Relaxed point defects in LuBiTe3 (R-3m)

Each is one defect in a periodic cell, named by the atoms that it adds and removes. Nearby atoms may have rearranged, and its site needn't be the most stable one. Unless it was free, the lattice is the bulk crystal's, which may come from another functional.

One Te vacancy (Bi14Lu14Te41), relaxed in r2SCAN+rVV10:
69
Lattice="8.6628 7.5022 0 -19.4913 -3.7511 0 -4.3314 -2.5007 21.0054" pbc="T T T"
Te -8.6 2.622 1.549
Te -6.517 -1.262 1.574
Te -10.884 -1.231 1.552
Te 0.029 2.497 1.562
Te -4.372 2.558 1.553
Te 6.433 6.153 1.561
Bi -19.533 -3.811 3.222
Bi -13.236 -0.254 3.168
Bi -8.679 0.133 3.234
Bi -2.178 3.754 3.196
Bi -6.401 4.122 3.188
Bi -4.346 0.011 3.253
Bi 2.073 3.819 3.368
Te 0.057 4.981 5.32
Te -17.308 -2.537 5.369
Te -12.972 -2.501 5.389
Te -10.836 1.228 5.363
Te -6.504 1.242 5.364
Te -2.16 1.25 5.369
Te 4.365 4.996 5.381
Lu -15.189 -1.253 7.301
Lu -10.844 -1.192 7.315
Lu -6.462 -1.231 7.282
Lu -8.667 2.465 7.277
Lu -4.338 2.456 7.286
Lu 0.023 2.48 7.28
Lu 6.515 6.276 7.29
Te -19.471 -3.755 8.821
Te -13.008 0.011 8.817
Te -8.648 -0.029 8.82
Te -4.31 -0.012 8.842
Te -6.491 3.736 8.795
Te -2.159 3.765 8.753
Te 2.158 3.761 8.816
Te -17.317 -2.509 12.193
Te -12.987 -2.508 12.19
Te -8.656 -2.507 12.19
Te -10.824 1.245 12.195
Te -6.491 1.244 12.191
Te -2.157 1.246 12.192
Te 4.338 4.993 12.191
Lu -21.655 -5.006 13.715
Lu -15.152 -1.26 13.715
Lu -10.823 -1.258 13.713
Lu -6.491 -1.258 13.712
Lu -8.655 2.491 13.715
Lu -4.325 2.493 13.714
Lu 0.01 2.496 13.713
Te -19.483 -3.756 15.633
Te -15.152 -3.763 15.635
Te -12.99 -0.003 15.634
Te -8.654 -0.015 15.638
Te -4.333 -0.003 15.636
Te -2.152 3.749 15.634
Te 2.182 3.751 15.638
Bi -12.994 -2.508 17.747
Bi -2.159 1.244 17.749
Bi -17.322 -2.508 17.757
Bi -8.659 -2.51 17.767
Bi -10.821 1.247 17.751
Bi -6.496 1.24 17.771
Bi 4.336 4.994 17.768
Te -21.63 -4.994 19.472
Te -15.15 -1.256 19.471
Te -10.825 -1.26 19.466
Te -6.492 -1.26 19.484
Te -8.678 2.505 19.478
Te -4.328 2.497 19.466
Te 0.002 2.47 19.476
